Relaxed structures from a DFT study of the aqueous cleavage of the Si-Si bond of Si(OH)-Si at a corner of a ten-atom cage cut from silicon and capped with H, as on a (111) face (a cluster model of silicon) by OH⁻; 3 further explicit waters

They can include metastable forms and fragments. Learned potentials proposed many of the starting structures.

The reactants' complex (23 H, 5 O and 10 Si atoms, charge -1, singlet), relaxed in B3LYP-D4 in a continuum of water:
38
pbc="F F F"
O -0.591 0.605 2.345
Si -0.051 0.315 0.842
Si 2.183 -0.443 0.826
Si 2.968 -0.871 -1.346
Si 1.627 -2.514 -2.35
Si -0.601 -1.782 -2.419
Si -0.704 0.184 -3.695
Si 0.618 1.846 -2.698
Si 2.839 1.092 -2.625
Si -0.144 2.245 -0.513
Si -1.346 -1.338 -0.236
O 0.683 2.424 3.795
O -3.634 -1.398 3.227
O -3.146 1.283 2.506
O -0.893 -1.542 3.863
H 0.2 1.749 3.232
H 2.307 -1.694 1.632
H 3.079 0.566 1.466
H 4.384 -1.343 -1.303
H 2.115 -2.794 -3.73
H 1.719 -3.784 -1.575
H -1.449 -2.833 -3.057
H -0.226 -0.081 -5.081
H -2.116 0.652 -3.789
H 0.544 3.096 -3.512
H 3.711 2.143 -2.027
H 3.332 0.831 -4.007
H -1.547 2.753 -0.582
H 0.676 3.339 0.087
H -2.775 -0.912 -0.3
H -1.313 -2.61 0.544
H 0.577 3.26 3.318
H -3.595 -0.461 2.932
H -2.702 -1.584 3.477
H -3.421 1.526 1.61
H -2.167 1.068 2.427
H -0.411 -2.259 3.426
H -0.732 -0.733 3.288

The products' complex (23 H, 5 O and 10 Si atoms, charge -1, singlet), relaxed in B3LYP-D4 in a continuum of water:
38
pbc="F F F"
O -0.023 1.065 2.865
Si 0.671 0.913 1.428
Si -0.816 1.637 -0.281
Si -0.187 1.005 -2.463
Si 2.021 0.21 -2.494
Si 2.203 -1.698 -1.14
Si 0.786 -3.363 -1.988
Si -1.449 -2.645 -2.018
Si -1.604 -0.675 -3.286
Si -2.285 -2.311 0.147
Si 1.624 -1.231 1.097
O 2.024 1.881 1.21
O 1.338 4.506 1.735
O -1.093 -1.03 4.076
O -0.525 3.554 3.49
H -1.573 -1.2 0.821
H -2.232 1.217 -0.07
H -0.828 3.133 -0.266
H -0.29 2.172 -3.39
H 2.417 -0.133 -3.89
H 2.954 1.268 -2.016
H 3.605 -2.209 -1.206
H 0.906 -4.597 -1.161
H 1.182 -3.717 -3.382
H -2.287 -3.702 -2.659
H -3.013 -0.189 -3.286
H -1.243 -0.997 -4.697
H -3.731 -1.967 0.088
H -2.124 -3.537 0.972
H 2.879 -1.313 1.905
H 0.745 -2.332 1.586
H 1.86 2.849 1.328
H 0.887 4.892 0.968
H 0.61 4.266 2.366
H -0.903 -1.789 3.505
H -0.683 -0.246 3.598
H -0.382 2.574 3.273
H -1.44 3.741 3.234

The reactants' complex (23 H, 5 O and 10 Si atoms, charge -1, singlet), relaxed in B3LYP-D4 in a continuum of water:
38
pbc="F F F"
O -0.619 0.602 2.346
Si -0.074 0.312 0.845
Si 2.155 -0.462 0.847
Si 2.958 -0.88 -1.32
Si 1.616 -2.506 -2.348
Si -0.606 -1.757 -2.43
Si -0.685 0.219 -3.693
Si 0.643 1.863 -2.675
Si 2.857 1.093 -2.585
Si -0.139 2.254 -0.495
Si -1.371 -1.328 -0.251
O 0.56 2.567 3.691
O -3.583 -1.491 3.249
O -3.193 1.201 2.504
O -0.84 -1.528 3.897
H 0.117 1.83 3.176
H 2.261 -1.72 1.645
H 3.05 0.537 1.503
H 4.37 -1.363 -1.266
H 2.113 -2.78 -3.726
H 1.692 -3.782 -1.581
H -1.455 -2.796 -3.085
H -0.199 -0.042 -5.078
H -2.093 0.699 -3.795
H 0.586 3.118 -3.482
H 3.73 2.134 -1.97
H 3.363 0.84 -3.964
H -1.536 2.774 -0.575
H 0.684 3.335 0.124
H -2.798 -0.894 -0.327
H -1.35 -2.606 0.519
H 0.73 3.255 3.031
H -3.581 -0.555 2.949
H -2.645 -1.638 3.505
H -3.478 1.432 1.608
H -2.207 1.018 2.422
H -0.327 -2.232 3.473
H -0.706 -0.721 3.312

An intermediate (23 H, 5 O and 10 Si atoms, charge -1, singlet), relaxed in B3LYP-D4 in a continuum of water:
38
pbc="F F F"
O -0.39 -0.021 2.322
Si 0.887 0.444 1.355
Si 0.04 1.652 -0.504
Si 0.097 0.587 -2.597
Si 2.154 -0.513 -2.827
Si 2.234 -2.285 -1.296
Si 0.469 -3.765 -1.744
Si -1.658 -2.796 -1.547
Si -1.657 -0.929 -2.969
Si -2.152 -2.218 0.692
Si 2.235 -1.448 0.899
O 1.84 1.45 2.252
O -2.054 1.803 3.476
O 1.236 4.052 2.366
O -1.474 4.12 2.168
H -0.982 -0.719 1.877
H -1.357 2.086 -0.206
H 0.849 2.899 -0.649
H 0.009 1.664 -3.63
H 2.3 -1.039 -4.214
H 3.279 0.437 -2.59
H 3.523 -3.02 -1.476
H 0.599 -4.929 -0.817
H 0.705 -4.303 -3.119
H -2.572 -3.773 -2.236
H -2.942 -0.177 -2.846
H -1.556 -1.339 -4.403
H -3.634 -1.94 0.467
H -2.291 -3.648 1.2
H 3.647 -1.074 1.213
H 1.864 -2.542 1.844
H 1.611 2.42 2.298
H -1.819 1.86 4.414
H -1.437 1.129 3.096
H 1.612 4.496 1.591
H 0.252 4.123 2.251
H -1.749 3.973 1.25
H -1.717 3.282 2.64
